Relaxed surfaces of Cs3Pd2Hg7 (I4/mmm)

Miller indices refer to the conventional cell with roughly a = 5.4 Å, c = 29.5 Å. A slab's termination, or an adsorbate's site, needn't be the most stable one. Unless it was free, the lattice is the bulk crystal's, which may come from another functional.

A (001) slab (3 Cs, 7 Hg and 2 Pd atoms), relaxed in r2SCAN:
12
Lattice="5.389 0 0 0 5.389 0 0 0 27.3568" pbc="T T F"
Cs 0 0 8.18
Hg 2.694 2.694 8.265
Hg 2.694 0 10.886
Hg 0 2.694 10.886
Pd 2.694 2.694 10.974
Cs 0 0 13.678
Hg 2.694 2.694 13.678
Pd 2.694 2.694 16.383
Hg 2.694 0 16.471
Hg 0 2.694 16.471
Hg 2.694 2.694 19.092
Cs 0 0 19.177

A (101) slab (12 Cs, 28 Hg and 8 Pd atoms), relaxed in r2SCAN with the first 14 atoms held:
48
Lattice="10.778 0 0 -2.6945 15.0854 0 0 0 26.9847" pbc="T T F"
Hg 2.694 4.843 11.808
Hg 8.083 4.843 11.808
Cs 2.694 8.723 12.512
Cs 8.083 8.723 12.512
Hg 0 11.4 12.998
Hg 5.389 11.4 12.998
Cs 2.694 14.123 13.492
Cs 8.083 14.123 13.492
Hg 2.694 1.761 13.987
Hg 8.083 1.761 13.987
Cs 0 4.438 14.473
Cs 5.389 4.438 14.473
Hg 0 8.317 15.177
Hg 5.389 8.317 15.177
Cs 8.077 14.955 8.295
Hg 2.647 2.841 8.677
Hg 8.131 2.847 8.68
Cs 0 5.518 9.195
Cs 5.389 5.461 9.182
Hg -0.027 9.521 9.862
Hg 5.414 9.497 9.856
Hg 2.685 12.186 10.233
Hg 8.073 11.886 10.35
Hg 0.423 14.796 10.318
Hg 4.966 14.782 10.335
Pd 5.388 12.143 10.453
Pd -0.021 12.165 10.459
Hg 5.383 2.176 11.174
Pd 2.686 2.176 11.329
Pd 8.079 2.173 11.329
Hg -0.007 2.27 11.314
Hg 2.701 10.891 15.671
Pd 0.009 10.984 15.655
Pd 5.393 10.987 15.656
Hg 8.089 10.985 15.811
Pd 2.715 0.995 16.525
Pd 8.084 1.017 16.532
Hg 5.399 1.274 16.635
Hg 5.812 13.464 16.649
Hg -0.423 13.449 16.667
Hg 0.01 0.974 16.751
Hg 2.721 3.639 17.122
Hg 8.059 3.664 17.128
Cs 2.694 7.642 17.789
Cs 8.084 7.699 17.803
Hg 0.048 10.319 18.308
Hg 5.342 10.314 18.305
Cs 2.701 13.291 18.69

A (110) slab (15 Cs, 35 Hg and 10 Pd atoms), relaxed in r2SCAN:
60
Lattice="7.6212 0 0 -3.8106 14.8428 0 0 0 35.433" pbc="T T F"
Hg 5.22 3.072 8.046
Hg 1.399 11.778 8.039
Cs 0.452 5.399 9.704
Cs 4.258 9.449 9.695
Cs 3.286 14.84 9.718
Hg 3.3 0.01 9.942
Hg 4.238 5.348 10.132
Hg 0.423 9.513 10.138
Pd 0.038 12.235 10.35
Pd 3.845 2.629 10.352
Hg 1.689 2.499 11.89
Hg 5.931 3.021 11.949
Hg -2.115 12.332 11.893
Hg 2.118 11.82 11.95
Cs 4.148 0.001 13.689
Hg -3.458 14.832 13.745
Hg -0.196 5.401 13.776
Cs 3.596 5.385 13.819
Cs -0.214 9.444 13.823
Hg 3.616 9.421 13.768
Pd 0.02 2.67 13.98
Pd 3.833 12.149 13.98
Hg 1.937 2.58 15.846
Hg 5.729 2.892 15.827
Hg 1.916 11.952 15.823
Hg -1.869 12.259 15.843
Hg 3.58 0.009 17.716
Pd 3.85 2.701 17.716
Hg 4.018 5.413 17.716
Cs 0.207 5.465 17.716
Hg 0.202 9.447 17.716
Cs 4.012 9.386 17.716
Pd 0.041 12.16 17.716
Cs 3.558 14.84 17.716
Hg 1.937 2.58 19.587
Hg 5.729 2.892 19.606
Hg 1.916 11.952 19.61
Hg -1.869 12.259 19.59
Pd 0.02 2.67 21.453
Pd 3.833 12.149 21.453
Cs 3.596 5.385 21.614
Cs -0.214 9.444 21.61
Cs 4.148 0.001 21.744
Hg -0.196 5.401 21.657
Hg 3.616 9.421 21.665
Hg -3.458 14.832 21.688
Hg 1.689 2.499 23.543
Hg 5.931 3.021 23.484
Hg 2.118 11.82 23.483
Hg -2.115 12.332 23.54
Pd 3.845 2.629 25.081
Pd 0.038 12.235 25.083
Hg 4.238 5.348 25.301
Hg 0.423 9.513 25.295
Hg 3.3 0.01 25.491
Cs 0.452 5.399 25.729
Cs 4.258 9.449 25.738
Cs 3.286 14.84 25.715
Hg 5.22 3.072 27.387
Hg 1.399 11.778 27.394

A (211) slab (15 Cs, 35 Hg and 10 Pd atoms), relaxed in r2SCAN with the first 24 atoms held:
60
Lattice="12.0502 0 0 3.6151 14.8916 0 0 0 29.5917" pbc="T T F"
Hg 4.82 3.051 12.546
Pd 10.845 2.982 12.552
Hg 10.845 0.293 12.77
Hg 8.435 12.426 12.994
Pd 14.46 12.495 12.989
Hg 2.41 9.79 13.208
Cs 2.41 5.86 13.527
Hg 8.435 3.149 13.747
Cs 2.41 0.39 13.971
Hg 12.05 12.523 14.195
Cs 6.025 9.811 14.415
Hg 6.025 5.881 14.735
Hg 12.05 3.246 14.948
Pd 6.025 3.177 14.954
Hg 6.025 0.488 15.172
Hg 3.615 12.621 15.396
Pd 9.64 12.69 15.391
Hg 9.64 9.985 15.61
Cs 9.64 6.055 15.929
Hg 3.615 3.344 16.15
Cs 9.64 0.585 16.374
Hg 7.23 12.718 16.597
Cs 13.255 10.006 16.818
Hg 13.255 6.076 17.137
Hg 6.115 11.32 8.294
Cs 4.099 14.662 9.173
Cs 3.432 8.798 9.519
Hg 9.948 2.485 10.015
Hg 3.514 4.697 9.983
Hg 7.632 14.286 10.094
Pd 3.514 1.987 10.496
Hg 13.428 12.064 10.487
Hg 7.015 9.041 10.748
Cs 7.316 5.19 10.772
Pd 7.134 11.735 10.782
Hg 1.16 2.914 11.299
Cs 7.301 0.164 11.458
Hg 4.646 11.85 11.677
Cs 10.685 9.722 11.829
Hg 10.843 5.693 12.24
Pd 1.198 3.392 17.376
Hg 7.082 3.554 17.359
Pd 4.858 13.066 17.71
Hg 10.719 12.501 17.791
Hg 4.849 10.397 18.013
Hg 1.231 0.807 18.162
Cs 4.809 6.488 18.257
Hg 10.9 3.31 18.688
Cs 5.089 0.458 19.033
Hg 14.722 13.07 19.227
Hg 2.845 3.61 19.548
Cs 8.373 10.184 19.507
Pd 8.4 3.279 19.644
Hg 8.438 5.991 19.56
Pd 12.16 12.949 19.934
Hg 8.926 0.71 20.252
Hg 12.194 10.265 20.426
Hg 5.886 3.752 20.586
Cs 12.068 6.14 20.774
Hg 10.265 12.824 21.857

A (211) slab (24 Cs, 56 Hg and 16 Pd atoms), relaxed in r2SCAN with the first 24 atoms held:
96
Lattice="12.0502 0 0 3.6151 14.8916 0 0 0 36.7981" pbc="T T F"
Hg 3.615 3.344 16.15
Cs 9.64 0.585 16.374
Hg 7.23 12.718 16.597
Cs 13.255 10.006 16.818
Hg 13.255 6.076 17.137
Pd 1.205 3.372 17.356
Hg 7.23 3.441 17.351
Hg 1.205 0.683 17.575
Hg 10.845 12.816 17.799
Pd 4.82 12.885 17.793
Hg 4.82 10.181 18.012
Cs 4.82 6.25 18.332
Hg 10.845 3.539 18.552
Cs 4.82 0.78 18.776
Hg 14.46 12.913 19
Cs 8.435 10.201 19.22
Hg 8.435 6.271 19.539
Hg 2.41 3.636 19.753
Pd 8.435 3.567 19.758
Hg 8.435 0.878 19.977
Hg 6.025 13.011 20.201
Pd 12.05 13.08 20.195
Hg 12.05 10.376 20.415
Cs 12.05 6.445 20.734
Hg 6.303 11.497 8.36
Cs 4.07 14.764 8.917
Cs 3.667 8.873 9.563
Hg 3.523 4.574 9.97
Hg 9.94 2.448 10.083
Hg 7.435 14.13 10.252
Hg 13.543 12.184 10.47
Pd 3.479 1.876 10.571
Cs 7.26 5.047 10.708
Hg 7.2 8.854 10.817
Pd 7.101 11.543 10.957
Cs 7.204 0.097 11.343
Hg 1.12 2.871 11.314
Cs 10.822 9.686 11.676
Hg 4.596 12.007 11.689
Hg 10.816 5.736 12.138
Hg 10.751 0.332 12.553
Hg 4.781 2.895 12.645
Pd 10.818 3.049 12.61
Hg 8.601 12.286 13.019
Pd 14.396 12.576 13.043
Hg 14.432 9.828 13.097
Cs 2.405 5.832 13.449
Hg 8.382 3.11 13.713
Cs 2.362 0.191 13.76
Hg 11.987 12.558 14.187
Cs 6.059 9.792 14.344
Hg 6.096 5.899 14.404
Hg 12.145 3.254 14.931
Pd 6.031 3.249 14.978
Hg 6.001 0.542 15.102
Hg 3.624 12.552 15.414
Pd 9.634 12.757 15.429
Hg 9.689 10.028 15.471
Cs 9.64 6.032 15.816
Hg 6.027 3.714 20.972
Cs 12.05 1.046 21.376
Hg 9.672 13.093 21.417
Cs 3.677 10.444 21.651
Hg 3.671 6.417 21.939
Pd 3.588 3.696 22.138
Hg 9.622 3.902 22.166
Hg 3.639 1.014 22.461
Pd 7.244 13.197 22.544
Hg 13.287 13.256 22.561
Hg 7.29 10.526 23.061
Cs 7.3 6.585 23.3
Hg 1.288 4.063 23.49
Cs 7.272 1.169 23.84
Hg 4.944 13.338 23.914
Cs 11.023 10.84 24.216
Hg 10.99 6.903 24.398
Hg 4.679 4.09 24.533
Pd 10.843 4.199 24.565
Pd 14.544 13.82 24.844
Hg 8.34 13.274 24.957
Hg 10.925 1.576 25.257
Hg 14.732 11.163 25.265
Cs 2.637 7.23 25.487
Hg 8.534 4.115 25.952
Cs 2.614 1.134 26.357
Hg 12.408 13.766 26.46
Hg 12.54 4.417 26.705
Pd 6.005 4.08 26.828
Hg 6.202 6.774 26.946
Cs 6.194 10.883 26.866
Pd 9.813 13.733 27.091
Hg 6.392 1.504 27.536
Hg 3.488 4.441 27.78
Hg 9.958 11.093 27.778
Cs 9.845 6.955 28.035
Hg 7.964 13.673 29.078

A (111) slab (18 Cs, 42 Hg and 12 Pd atoms), relaxed in r2SCAN with the first 29 atoms held:
72
Lattice="7.6212 0 0 -3.8106 29.9291 0 0 0 29.6086" pbc="T T F"
Cs 0 24 12.808
Hg 3.811 24.077 12.818
Hg 1.905 11.734 13.155
Hg 5.716 11.734 13.155
Pd 3.811 26.768 13.163
Cs 0 29.444 13.507
Hg 3.811 29.444 13.507
Pd 0 2.191 13.851
Hg -1.905 17.225 13.859
Hg 1.905 17.225 13.859
Hg 0 4.882 14.196
Cs 3.811 4.959 14.206
Cs 0 8.793 14.698
Hg 3.811 8.869 14.708
Hg -1.905 26.456 15.044
Hg 1.905 26.456 15.044
Pd 3.811 11.561 15.053
Cs 0 14.237 15.397
Hg 3.811 14.237 15.397
Hg 1.905 2.017 15.749
Hg 5.716 2.017 15.749
Pd 3.811 16.913 15.74
Hg 3.811 19.604 16.086
Cs 0 19.681 16.096
Cs 3.811 23.515 16.588
Hg 0 23.591 16.598
Hg 1.905 11.249 16.934
Hg 5.716 11.249 16.934
Pd 0 26.283 16.943
Hg 2.605 4.025 8.133
Cs 3.821 24.887 9.02
Hg 0.011 25.865 9.138
Cs 6.692 5.305 9.202
Cs 0.095 0.159 9.683
Hg 3.893 1.211 9.826
Hg -1.451 17.409 10.047
Pd -0.004 28.481 9.996
Pd 3.761 3.814 10.587
Cs 4.124 9.682 10.641
Hg 2.51 6.199 10.79
Hg 0.574 8.492 10.876
Hg -1.896 27.121 11.317
Hg 1.923 27.148 11.294
Pd 0.001 11.041 11.432
Hg -0.057 13.781 11.48
Cs 3.714 14.843 11.532
Hg 1.545 3.004 11.823
Hg 5.873 2.811 11.901
Pd -0.01 16.399 12.149
Cs 3.865 20.082 12.178
Hg 0.077 19.23 12.282
Pd 3.805 1.585 17.534
Cs 3.888 29.28 17.502
Hg -1.903 16.793 17.57
Hg 0.106 28.852 17.718
Hg 2.065 16.708 17.751
Hg 3.797 4.263 17.908
Cs -0.014 4.138 18.289
Cs 3.779 8.08 18.384
Hg -0.033 8.093 18.458
Hg 2.218 26.146 18.54
Hg -2.194 26.123 18.559
Pd 0.003 10.785 18.788
Pd -0.022 16.016 19.253
Cs 4.017 13.975 19.375
Hg 0.228 13.375 19.523
Hg 0.307 18.676 19.743
Hg 2.56 1.567 19.932
Cs 4.111 18.882 20.19
Hg 5.4 10.695 20.347
Hg 2.265 10.77 20.32
Hg -1.113 16.082 21.729

A (111) slab (27 Cs, 63 Hg and 18 Pd atoms), relaxed in r2SCAN with the first 27 atoms held:
108
Lattice="7.6212 0 0 -3.8106 29.9291 0 0 0 35.2779" pbc="T T F"
Hg 1.905 2.017 15.749
Hg 5.716 2.017 15.749
Pd 3.811 16.913 15.74
Hg 3.811 19.604 16.086
Cs 0 19.681 16.096
Cs 3.811 23.515 16.588
Hg 0 23.591 16.598
Hg 1.905 11.249 16.934
Hg 5.716 11.249 16.934
Pd 0 26.283 16.943
Hg 0 28.959 17.287
Cs 3.811 28.959 17.287
Pd 3.811 1.706 17.63
Hg -1.905 16.739 17.639
Hg 1.905 16.739 17.639
Hg 3.811 4.397 17.976
Cs 0 4.473 17.985
Cs 3.811 8.308 18.478
Hg 0 8.384 18.487
Pd 0 11.075 18.833
Hg -1.905 25.971 18.824
Hg 1.905 25.971 18.824
Hg 0 13.752 19.176
Cs 3.811 13.752 19.176
Hg 1.905 1.532 19.529
Hg 5.716 1.532 19.529
Pd 0 16.428 19.52
Hg 3.932 6 8.636
Cs 3.827 25.283 9.006
Hg 0.018 26.398 9.068
Cs 0.011 0.395 9.825
Cs 4.849 9.95 9.849
Cs -0.011 5.623 9.913
Hg 3.818 1.704 10
Hg -1.607 17.45 10.032
Pd 0.002 28.932 10.179
Pd 3.776 4.368 10.818
Hg 1.139 9.216 10.84
Hg -0.35 14.243 11.244
Pd 0.017 11.595 11.436
Cs 3.443 14.887 11.364
Hg -1.83 27.367 11.414
Hg 1.849 27.386 11.412
Hg 3.146 6.993 11.527
Hg 5.828 3.067 12.021
Hg 1.798 3.042 12.056
Pd 0.03 16.776 12.1
Cs 3.934 20.079 12.154
Hg 0.118 19.54 12.284
Cs 0.044 24.013 12.617
Hg 3.854 24.059 12.652
Hg 2.268 11.533 12.848
Hg 5.544 11.83 13.044
Pd 3.815 26.71 13.144
Hg 3.799 29.422 13.529
Cs -0.005 29.796 13.522
Hg 1.981 17.308 13.844
Pd -0.01 2.181 13.858
Hg -1.933 17.102 13.866
Hg 3.847 8.944 13.964
Hg 0.142 4.944 14.064
Cs 3.947 5.095 14.461
Cs 0.039 8.926 14.492
Hg -1.851 26.432 14.987
Hg 1.863 26.427 14.993
Pd 3.81 11.496 15.07
Cs 0.166 14.142 15.118
Hg 3.964 14.206 15.35
Cs 3.869 19.2 19.847
Hg 0.058 19.091 20.134
Cs 0.016 23.012 20.392
Hg 3.831 23.088 20.388
Hg 1.868 10.651 20.72
Hg 5.755 10.726 20.74
Pd 3.81 25.782 20.731
Hg 3.827 28.45 21.086
Cs 0.021 28.359 21.291
Pd -0.001 1.209 21.367
Hg 1.899 16.36 21.376
Hg -1.82 16.258 21.45
Cs 3.81 3.839 21.834
Hg -0.001 3.806 22.111
Cs -0.064 7.615 22.193
Hg 3.748 7.689 22.212
Pd 3.807 10.369 22.584
Hg 2.008 25.241 22.66
Hg -1.995 25.267 22.655
Cs 0.172 13.465 23.067
Pd 3.803 15.588 23.055
Hg 1.82 0.979 23.306
Hg 3.994 12.944 23.331
Hg 5.87 0.977 23.382
Hg 3.842 18.265 23.516
Cs 3.843 22.062 24.07
Hg 0.036 22.162 24.137
Hg 1.604 10.218 24.184
Hg 6.049 10.319 24.155
Cs 0.029 18.229 24.153
Pd 0.001 24.862 24.433
Pd 3.814 0.181 24.871
Cs 3.787 28.015 25.051
Hg -0.003 27.454 25.179
Hg 3.936 2.842 25.488
Hg 2.64 15.557 25.5
Cs 0.118 3.029 26.026
Hg 2.216 24.732 26.035
Hg -2.211 24.76 26.036
Hg 2.495 0.176 27.252

A (312) slab (21 Cs, 49 Hg and 14 Pd atoms), relaxed in r2SCAN with the first 32 atoms held:
84
Lattice="15.3241 0 0 -3.7903 16.6147 0 0 0 28.6722" pbc="T T F"
Hg 1.259 4.657 12.112
Hg -0.636 12.964 12.112
Pd 9.868 9.243 12.335
Cs 14.377 1.532 12.643
Hg 12.481 9.839 12.643
Pd -0.229 10.435 12.951
Hg 10.275 6.714 13.174
Hg 8.379 15.021 13.174
Cs 4.368 2.744 13.269
Hg 2.399 11.035 13.26
Hg 8.188 3.616 13.719
Cs 6.218 11.906 13.71
Hg 0.312 7.937 13.805
Hg -1.583 16.244 13.805
Pd 10.816 4.215 14.028
Hg 13.429 4.811 14.336
Cs 11.534 13.119 14.336
Pd 0.718 5.408 14.644
Hg 11.222 1.686 14.867
Hg 9.327 9.993 14.867
Hg 3.346 6.007 14.953
Cs 1.526 14.332 14.962
Cs 7.165 6.878 15.403
Hg 5.345 15.203 15.412
Hg 1.259 2.909 15.498
Hg -0.636 11.217 15.498
Pd 7.973 15.802 15.721
Cs 12.481 8.091 16.029
Hg 10.586 16.398 16.029
Pd 1.666 0.38 16.337
Hg 10.275 4.966 16.56
Hg 8.379 13.273 16.56
Cs 5.221 1.358 8.085
Hg 9.238 2.16 8.533
Hg 14.476 2.658 8.799
Hg -0.427 14.713 8.75
Hg 1.242 6.479 9.092
Pd 11.828 2.509 9.257
Cs 12.436 11.701 9.288
Hg 8.75 16.59 9.527
Pd 1.45 3.803 9.611
Hg 10.44 8.49 9.782
Hg 4.059 4.477 9.857
Cs 2.481 12.594 9.867
Cs 8.056 5.454 10.141
Hg 2.051 1.256 10.166
Hg 6.491 13.411 10.233
Hg 0.201 9.245 10.519
Hg 11.563 15.126 10.494
Cs 13.253 6.031 10.595
Pd 9.038 14.23 10.734
Pd -1.19 15.462 11.263
Hg 9.282 11.678 11.4
Hg 1.472 15.977 11.423
Hg 10.844 3.431 11.499
Cs 9.224 0.18 11.737
Cs 3.497 7.793 11.699
Hg 7.251 8.661 11.994
Hg 4.283 0.962 16.678
Cs 2.309 9.443 16.935
Cs 8.037 1.83 16.973
Hg 0.69 6.192 17.173
Hg 6.271 10.261 17.249
Hg -1.539 14.56 17.272
Pd 8.934 10.776 17.41
Pd -1.295 12.008 17.938
Cs 13.605 3.592 18.077
Hg 11.332 0.378 18.153
Hg 11.505 11.111 18.179
Hg 1.252 12.827 18.439
Cs 3.478 4.169 18.532
Hg 9.482 8.367 18.506
Hg 7.475 5.145 18.815
Cs 5.262 13.643 18.805
Hg 1.094 1.133 18.89
Pd 10.084 5.82 19.061
Hg -1.006 9.648 19.146
Pd -0.294 7.114 19.415
Cs 10.632 14.536 19.384
Hg 10.291 3.144 19.58
Hg 12.382 6.965 19.873
Hg 8.17 11.525 19.922
Hg 2.296 7.463 20.139
Cs 6.313 8.265 20.587

A (314) slab (21 Cs, 49 Hg and 14 Pd atoms), relaxed in r2SCAN with the first 36 atoms held:
84
Lattice="15.3241 0 0 1.8951 16.9358 0 0 0 29.2453" pbc="T T F"
Pd 10.816 0.505 12.358
Hg 4.294 4.664 12.512
Cs 5.316 13.123 12.529
Hg 1.259 2.431 12.751
Hg 2.207 10.899 12.751
Hg 13.429 0.212 12.962
Cs 14.377 8.68 12.962
Hg 11.222 6.461 13.173
Hg 12.17 14.929 13.173
Cs 8.113 4.237 13.394
Hg 9.135 12.696 13.412
Pd 2.613 16.855 13.566
Pd 11.763 12.402 14.019
Cs 4.368 8.085 14.19
Hg 5.241 16.561 14.173
Hg 1.259 5.861 14.412
Hg 2.207 14.329 14.412
Cs 13.429 3.642 14.623
Hg 14.377 12.11 14.623
Hg 10.275 1.422 14.834
Hg 11.222 9.89 14.834
Hg 8.188 7.658 15.072
Cs 9.061 16.134 15.055
Pd 1.666 11.817 15.226
Pd 10.816 7.364 15.68
Hg 4.294 11.523 15.834
Cs 3.421 3.047 15.851
Hg 0.312 0.823 16.073
Hg 1.259 9.29 16.073
Hg 13.429 7.071 16.284
Cs 14.377 15.539 16.284
Hg 10.275 4.852 16.495
Hg 11.222 13.32 16.495
Hg 7.24 2.619 16.733
Cs 8.113 11.096 16.716
Pd 16.042 6.779 16.887
Hg 13.393 12.225 7.375
Hg 10.673 10.49 8.201
Cs 5.436 6.434 9.089
Hg 15.598 9.319 9.066
Hg 2.415 4.095 9.406
Pd 13.145 10.387 9.375
Cs 14.334 2.118 9.573
Hg 12.632 7.761 9.598
Cs 10.797 14.184 9.67
Hg 9.282 5.698 10.053
Cs 15.916 13.015 10.172
Hg 13.853 16.234 10.193
Pd 2.587 9.819 10.382
Hg 2.138 7.244 10.717
Pd 11.877 5.479 10.791
Hg 5.232 9.752 10.85
Cs 4.286 1.214 10.897
Hg 14.559 5.528 10.887
Hg 2.994 15.967 11.022
Hg 11.153 2.993 11.412
Cs 9.382 9.296 11.507
Hg 8.204 0.633 11.627
Hg 12.469 11.637 11.592
Pd 1.654 4.914 11.92
Pd 9.88 2.369 17.326
Hg 3.33 6.65 17.618
Hg 16.284 12.582 17.654
Cs 4.047 14.923 17.739
Hg 15.705 4.291 17.833
Hg 10.435 8.252 18.223
Cs 7.248 6.07 18.349
Hg 12.299 1.756 18.358
Hg 8.197 14.467 18.396
Hg 9.396 0.039 18.528
Pd 14.981 1.804 18.454
Pd 10.842 14.4 18.863
Hg 14.901 7.985 19.052
Cs 12.837 11.204 19.073
Hg 2.252 1.585 19.193
Cs 2.632 10.035 19.575
Hg 16.122 16.458 19.647
Cs 12.523 5.165 19.672
Hg 9.119 3.189 19.84
Pd 15.608 13.832 19.87
Cs 6.098 0.849 20.156
Hg 13.155 14.901 20.179
Hg 2.756 13.729 21.044
Hg 15.36 11.994 21.87

A (101) slab (6 Cs, 14 Hg and 4 Pd atoms), relaxed in r2SCAN with the first 9 atoms held:
24
Lattice="5.389 0 0 -2.6945 15.0854 0 0 0 26.4903" pbc="T T F"
Hg 0 2.242 11.336
Pd 2.694 2.173 11.323
Hg 2.694 4.843 11.808
Cs 2.694 8.723 12.512
Hg 0 11.4 12.998
Cs 2.694 14.123 13.492
Hg 2.694 1.761 13.987
Cs 0 4.438 14.473
Hg 0 8.317 15.177
Cs 2.693 14.975 8.155
Hg 2.692 2.636 8.639
Cs -0.001 5.374 9.193
Hg -0.003 9.391 9.788
Hg 2.689 11.88 10.27
Pd -0.006 12.02 10.413
Hg -0.001 14.671 10.592
Pd 0.007 10.982 15.645
Hg 2.701 10.955 15.742
Pd 2.698 1.078 16.536
Hg 0.005 13.49 16.635
Hg 0.004 1.12 16.713
Hg 2.696 3.725 17.123
Cs 2.695 7.727 17.855
Hg 0.001 10.336 18.306

A (323) slab (24 Cs, 56 Hg and 16 Pd atoms), relaxed in r2SCAN with the first 45 atoms held:
96
Lattice="17.1147 0 0 -7.7819 17.0422 0 0 0 30.4198" pbc="T T F"
Pd 13.926 0.894 12.546
Hg 1.418 9.448 12.536
Hg 4.521 3.488 12.624
Cs 13.203 5.55 12.868
Hg 8.484 16.655 12.949
Cs 11.547 10.717 13.03
Hg 3.115 12.779 13.275
Hg 6.218 6.819 13.363
Pd -6.29 15.373 13.352
Hg -2.148 8.845 13.619
Cs 0.848 2.944 13.688
Hg -3.937 14.085 13.757
Pd 0.205 7.556 14.024
Hg 4.811 16.11 14.014
Hg 7.915 10.15 14.102
Cs -0.518 12.212 14.346
Hg 2.545 6.274 14.427
Cs 5.608 0.337 14.508
Hg 14.29 2.399 14.753
Pd 4.885 4.993 14.83
Hg 9.612 13.481 14.84
Hg 1.246 15.506 15.097
Hg 7.238 3.704 15.235
Cs 4.242 9.605 15.166
Hg -1.128 5.73 15.492
Pd 3.599 14.218 15.502
Hg -5.806 16.812 15.579
Cs 10.658 1.832 15.824
Hg 5.939 12.936 15.905
Cs 9.002 6.999 15.986
Hg 0.569 9.061 16.231
Hg 3.673 3.101 16.318
Pd 8.279 11.655 16.308
Hg 12.422 5.126 16.575
Cs 7.636 16.267 16.644
Hg 10.632 10.366 16.713
Pd 14.775 3.838 16.98
Hg 2.266 12.392 16.969
Hg 5.37 6.432 17.057
Cs -3.063 8.494 17.302
Hg 0 2.556 17.383
Cs -4.719 13.661 17.464
Hg 3.963 15.723 17.708
Pd 2.34 1.275 17.786
Hg 7.067 9.763 17.796
Hg 4.476 0.758 8.243
Cs 0.528 0.403 8.931
Hg -1.857 5.333 9.178
Hg 7.191 7.473 9.562
Cs -0.965 8.956 9.764
Hg 2.84 3.123 10.014
Cs -2.791 14.5 10.067
Pd 0.329 3.991 10.185
Hg 6.445 16.471 10.256
Cs 3.509 6.785 10.615
Hg 5.187 10.136 10.638
Hg 0.453 12.354 10.628
Pd 4.886 1.521 10.827
Cs 2.831 15.503 10.804
Hg 15.301 2.64 11.028
Hg 10.605 14.054 10.965
Hg 7.258 0.256 11.076
Cs 8.011 4.012 11.181
Pd 2.815 11.215 11.161
Hg -0.083 5.998 11.874
Pd 7.161 8.837 11.917
Hg -4.796 17.031 11.891
Hg 11.52 2.094 12.065
Cs 6.913 13.131 12.05
Hg 9.528 7.532 12.28
Hg -1.148 11.677 18.022
Hg 4.667 0.034 18.239
Cs 1.942 5.749 18.364
Hg 13.563 2.019 18.516
Pd 1.239 10.4 18.477
Hg 8.84 13.068 18.465
Cs 0.18 15.175 18.747
Hg -1.773 5.553 19.037
Cs 6.204 3.424 19.196
Pd 5.921 7.858 19.209
Hg 3.608 9.263 19.171
Hg -6.834 16.786 19.445
Hg 9.67 1.469 19.547
Hg 8.321 6.701 19.729
Hg -0.235 8.431 19.661
Cs 5.359 12.773 19.715
Pd 12.056 0.252 19.826
Cs 11.756 4.495 20.429
Hg 1.758 12.258 20.426
Pd 8.682 14.863 20.376
Hg 6.76 16.695 20.663
Cs 9.189 10.295 20.891
Hg -6.03 13.759 21.142
Hg 2.984 15.263 21.085
Hg 5.042 6.644 21.425
Hg 7.876 13.588 22.623

A (211) slab (15 Cs, 35 Hg and 10 Pd atoms), relaxed in r2SCAN with the first 24 atoms held:
60
Lattice="12.0502 0 0 3.6151 14.8916 0 0 0 29.1438" pbc="T T F"
Cs 7.23 5.665 12.326
Hg 1.205 2.954 12.546
Cs 7.23 0.195 12.77
Hg 4.82 12.328 12.994
Cs 10.845 9.616 13.214
Hg 10.845 5.686 13.533
Hg 4.82 3.051 13.747
Pd 10.845 2.982 13.753
Hg 10.845 0.293 13.971
Hg 8.435 12.426 14.195
Pd 14.46 12.495 14.19
Hg 2.41 9.79 14.409
Cs 2.41 5.86 14.728
Hg 8.435 3.149 14.948
Cs 2.41 0.39 15.172
Hg 12.05 12.523 15.396
Cs 6.025 9.811 15.617
Hg 6.025 5.881 15.936
Hg 12.05 3.246 16.15
Pd 6.025 3.177 16.155
Hg 6.025 0.488 16.374
Hg 3.615 12.621 16.597
Pd 9.64 12.69 16.592
Hg 9.64 9.985 16.811
Cs 8.436 9.495 8.387
Hg 14.595 11.882 8.542
Hg 8.321 5.337 8.73
Hg 7.962 0.033 8.9
Pd 8.342 2.672 9.237
Pd 12.085 12.352 9.506
Hg 12.069 9.643 9.593
Hg 5.617 12.039 9.575
Cs 12.111 5.555 9.724
Hg 5.801 2.589 9.972
Cs 11.745 0.248 10.178
Hg 9.589 12.321 10.467
Cs 3.666 9.166 10.887
Hg 7.174 14.834 10.964
Hg 3.596 5.244 11.152
Hg 9.809 3.194 11.332
Pd 3.583 2.57 11.448
Hg 13.407 12.067 11.788
Pd 7.236 12.254 11.772
Hg 7.27 9.568 12.027
Cs 9.733 6.174 17.024
Hg 3.668 3.574 17.407
Cs 9.677 0.404 17.657
Hg 7.304 12.646 17.892
Cs 13.268 10.273 18.253
Hg 7.54 3.459 18.427
Hg 13.438 6.347 18.357
Pd 1.197 3.64 18.51
Pd 4.914 13.349 18.772
Hg 10.668 12.936 19.117
Hg 4.989 10.653 19.192
Hg 0.978 1.051 19.271
Hg 10.639 3.555 19.368
Cs 5.031 6.529 19.553
Cs 4.616 0.857 19.928
Hg 2.532 3.963 20.867

A (103) slab (9 Cs, 21 Hg and 6 Pd atoms), relaxed in r2SCAN with the first 15 atoms held:
36
Lattice="5.389 0 0 -2.6945 16.9012 0 0 0 31.0217" pbc="T T F"
Hg 0 5.705 12.923
Cs 2.694 11.746 13.145
Hg 2.694 0.886 13.366
Hg 2.694 8.027 14.187
Pd 0 8.088 14.22
Hg 0 14.177 14.468
Cs 2.694 4.349 15.252
Hg 0 10.458 15.511
Cs 2.694 16.566 15.769
Hg 0 6.738 16.553
Pd 0 12.827 16.801
Hg 2.694 12.888 16.835
Hg 0 3.128 17.655
Cs 2.694 9.169 17.877
Hg 0 15.21 18.099
Hg 0 8.571 8.029
Cs 2.694 14.255 8.173
Hg 2.694 10.746 9.449
Pd 0 10.743 9.64
Hg 0 16.595 9.648
Cs 2.694 7.142 10.438
Hg 0 13.262 10.467
Cs 0 2.15 11.042
Hg 0 9.31 11.859
Hg 2.694 15.445 12.025
Pd 0 15.4 12.094
Pd 0 5.527 18.924
Hg 2.694 5.502 18.976
Hg 0 11.599 19.143
Cs 2.694 1.872 20.008
Hg 0 7.573 20.672
Cs 2.694 13.631 20.668
Hg 0 4.203 21.312
Pd 0 10.153 21.339
Hg 2.694 9.97 21.568
Hg 0 12.242 23.073
